Relaxed point defects in CaLa3Ni4 (P3m1)

Each is one defect in a periodic cell, named by the atoms that it adds and removes. Nearby atoms may have rearranged, and its site needn't be the most stable one. Unless it was free, the lattice is the bulk crystal's, which may come from another functional.

One interstitial H atom (Ca4HLa12Ni16, net moment 1.4 μB), relaxed in r2SCAN with the lattice free:
33
Lattice="4.0495 7.0139 0 0 0 14.6596 0 -14.0279 -14.6596" pbc="T T T"
La 2.036 -8.188 -9.191
La 0.005 -11.692 -9.099
H 0.005 -11.692 -6.62
La 0.005 -9.436 -5.628
La 2.101 -5.806 -5.628
Ni 2.005 -8.171 -3.716
Ni 0.005 -7.016 -3.723
Ni 0.005 -4.707 -3.716
Ni 2.032 -3.51 -3.673
Ni 2.055 -1.157 -3.716
Ni 0.005 -11.692 -3.539
La 0.005 -2.34 -1.859
La 0.005 -9.347 -1.845
La 2.024 -5.851 -1.845
La 2.036 1.163 -1.845
Ca 0.005 -11.692 1.783
Ca 2.032 -8.186 1.764
Ca 0.005 -4.676 1.764
Ca 2.028 -1.173 1.764
Ni 0.005 -9.361 3.685
Ni 0.005 -7.016 3.687
Ni 2.036 -5.844 3.685
Ni 2.035 -3.512 3.7
Ni 0.005 -2.34 3.66
Ni 0.005 0.003 3.7
Ni 2.024 1.17 3.685
Ni 2.026 3.502 3.7
La 0.005 -4.672 5.469
La 2.025 -1.174 5.469
La 1.959 1.208 9.031
La 0.005 -2.34 9.07
Ni 0.005 0 10.987
Ni 2.029 3.504 10.987
